Relaxed structures: Os(0001) on W2C(111) (ζ-Fe2N structure)

The metal film is strained to fit the substrate, and the learned potential PET-MAD placed it. DFT then relaxed the substrate's upper half and the film's two nearest planes, with the rest of the film rigid.

The substrate's slab alone (24 C and 48 W atoms), relaxed in r2SCAN+rVV10:
72
Lattice="3.8487 6.9967 0 -10.1765 6.9967 0 0 0 27.4127" pbc="T T F"
C -6.449 4.571 5.5
C 0.563 4.571 5.5
W -6.677 6.705 5.623
W 0.336 6.705 5.623
C -7.973 8.263 5.622
C -0.96 8.263 5.622
W -4.371 4.711 5.773
W -7.534 11.707 5.773
W -1.429 4.457 6.158
W -4.593 11.454 6.158
C -1.279 2.38 6.342
C -2.898 6.001 6.308
C -4.443 9.376 6.342
C -6.062 12.998 6.308
W 0.819 2.601 6.373
W -2.344 9.598 6.373
W -3.351 2.369 6.717
W -6.515 9.366 6.717
W -4.382 7.369 6.924
W 2.631 7.369 6.924
W -8.499 7.06 7.44
W -1.487 7.06 7.44
W -6.206 5.139 7.73
W 0.807 5.139 7.73
W -3.382 4.931 8.267
W -6.545 11.927 8.267
W -1.152 3.022 8.517
W -4.316 10.019 8.517
C -3.234 2.855 8.732
C -4.818 6.405 8.719
C 2.195 6.405 8.719
C -6.398 9.852 8.732
W -8.479 9.723 8.983
W -1.467 9.723 8.983
W -6.231 7.821 9.302
W 0.782 7.821 9.302
C 0.277 4.201 9.532
C -8.317 7.7 9.532
C -1.305 7.7 9.532
C -2.887 11.198 9.532
W -0.229 0.566 9.735
W -3.393 7.562 9.735
W -8.189 5.631 10.059
W -1.177 5.631 10.059
W -5.248 5.298 10.501
W 1.765 5.298 10.501
W -3.038 3.55 10.735
W -6.202 10.547 10.735
W -0.26 3.199 11.271
W -3.424 10.196 11.271
W -8.159 8.275 11.574
W -1.146 8.275 11.574
C -0.082 1.09 11.736
C -3.246 8.086 11.736
W -5.372 7.981 11.976
W 1.641 7.981 11.976
W -3.08 6.01 12.23
W -6.244 13.007 12.23
W -7.297 5.757 12.554
W -0.284 5.757 12.554
C -5.187 6.027 12.636
C 1.826 6.027 12.636
C -6.767 9.397 12.687
C 0.245 9.397 12.687
W -5.034 3.949 12.847
W 1.979 3.949 12.847
W -2.127 3.69 13.253
W -5.291 10.687 13.253
C -0.032 3.896 13.536
C -3.196 10.892 13.536
W 0.087 1.893 13.553
W -3.077 8.89 13.553

The strained film alone (60 Os atoms), relaxed in r2SCAN+rVV10:
60
Lattice="3.8487 6.9967 0 -10.1765 6.9967 0 0 0 27.4127" pbc="T T F"
Os -0.975 0.795 15.772
Os -2.497 3.127 15.772
Os 0.308 3.127 15.772
Os -6.824 5.46 15.772
Os -4.019 5.46 15.772
Os -1.214 5.46 15.772
Os 1.591 5.46 15.772
Os -8.347 7.792 15.772
Os -5.542 7.792 15.772
Os -2.736 7.792 15.772
Os 0.069 7.792 15.772
Os -7.064 10.124 15.772
Os -4.259 10.124 15.772
Os -1.454 10.124 15.772
Os -5.781 12.456 15.772
Os -1.073 2.362 17.855
Os -5.4 4.694 17.855
Os -2.595 4.694 17.855
Os 0.21 4.694 17.855
Os -9.728 7.027 17.855
Os -6.922 7.027 17.855
Os -4.117 7.027 17.855
Os -1.312 7.027 17.855
Os 1.493 7.027 17.855
Os -8.445 9.359 17.855
Os -5.64 9.359 17.855
Os -2.834 9.359 17.855
Os -0.029 9.359 17.855
Os -7.162 11.691 17.855
Os -4.357 11.691 17.855
Os -0.97 0.792 19.986
Os -2.492 3.124 19.986
Os 0.313 3.124 19.986
Os -6.82 5.457 19.986
Os -4.015 5.457 19.986
Os -1.21 5.457 19.986
Os 1.596 5.457 19.986
Os -8.342 7.789 19.986
Os -5.537 7.789 19.986
Os -2.732 7.789 19.986
Os 0.073 7.789 19.986
Os -7.059 10.121 19.986
Os -4.254 10.121 19.986
Os -1.449 10.121 19.986
Os -5.776 12.453 19.986
Os -1.05 2.347 22.142
Os -5.377 4.679 22.142
Os -2.572 4.679 22.142
Os 0.233 4.679 22.142
Os -9.704 7.011 22.142
Os -6.899 7.011 22.142
Os -4.094 7.011 22.142
Os -1.289 7.011 22.142
Os 1.516 7.011 22.142
Os -8.422 9.344 22.142
Os -5.616 9.344 22.142
Os -2.811 9.344 22.142
Os -0.006 9.344 22.142
Os -7.139 11.676 22.142
Os -4.334 11.676 22.142
